Relaxed surfaces of Hf2GaC (P63/mmc)

Miller indices refer to the conventional cell with roughly a = 3.3 Å, c = 14.0 Å. A slab's termination, or an adsorbate's site, needn't be the most stable one. Unless it was free, the lattice is the bulk crystal's, which may come from another functional.

A (0001) slab with CO added as an adsorbate (C9Ga8Hf16O), relaxed in RPBE with the first 16 atoms held:
34
Lattice="6.6198 0 0 -3.3099 5.7329 0 0 0 26.8754" pbc="T T F"
Ga 0 1.911 6.27
Ga 3.31 1.911 6.27
Ga -1.655 4.777 6.27
Ga 1.655 4.777 6.27
Hf 1.655 0.955 8.514
Hf 4.965 0.955 8.514
Hf 0 3.822 8.514
Hf 3.31 3.822 8.514
C 0 0 9.791
C 3.31 0 9.791
C -1.655 2.866 9.791
C 1.655 2.866 9.791
Hf 0 1.911 11.043
Hf 3.31 1.911 11.043
Hf -1.655 4.777 11.043
Hf 1.655 4.777 11.043
Ga 1.655 0.972 13.328
Ga 4.965 0.963 13.332
Ga -0.017 3.817 13.324
Ga 3.327 3.817 13.324
Hf 0.015 1.91 15.616
Hf 3.294 1.91 15.616
Hf -1.655 4.77 15.593
Hf 1.655 4.774 15.601
C 3.327 0.005 16.846
C 6.603 0.005 16.846
C 4.965 2.857 16.839
C 1.655 2.878 16.854
Hf 4.965 0.991 18.11
Hf 0.005 3.844 18.139
Hf 3.305 3.844 18.139
Hf 1.655 0.858 18.161
C -1.655 4.821 19.39
O -1.655 3.532 19.755

A (0001) slab with CO added as an adsorbate (C9Ga8Hf16O), relaxed in RPBE with the first 16 atoms held:
34
Lattice="6.6198 0 0 -3.3099 5.7329 0 0 0 26.8754" pbc="T T F"
Ga 0 1.911 6.27
Ga 3.31 1.911 6.27
Ga -1.655 4.777 6.27
Ga 1.655 4.777 6.27
Hf 1.655 0.955 8.514
Hf 4.965 0.955 8.514
Hf 0 3.822 8.514
Hf 3.31 3.822 8.514
C 0 0 9.791
C 3.31 0 9.791
C -1.655 2.866 9.791
C 1.655 2.866 9.791
Hf 0 1.911 11.043
Hf 3.31 1.911 11.043
Hf -1.655 4.777 11.043
Hf 1.655 4.777 11.043
Ga 1.621 0.968 13.332
Ga 4.998 0.968 13.331
Ga 0 3.782 13.331
Ga 3.31 3.856 13.324
Hf 0 1.918 15.643
Hf 3.31 1.908 15.603
Hf -1.65 4.768 15.6
Hf 1.649 4.768 15.6
C 3.309 0.019 16.775
C 1.677 2.877 16.889
C 4.942 2.877 16.889
C 3.309 5.705 16.857
Hf 1.638 0.947 18.134
Hf 4.981 0.947 18.134
Hf 3.309 3.804 18.088
Hf 0 3.929 18.182
C -0.002 5.683 19.437
O 3.309 1.286 19.65
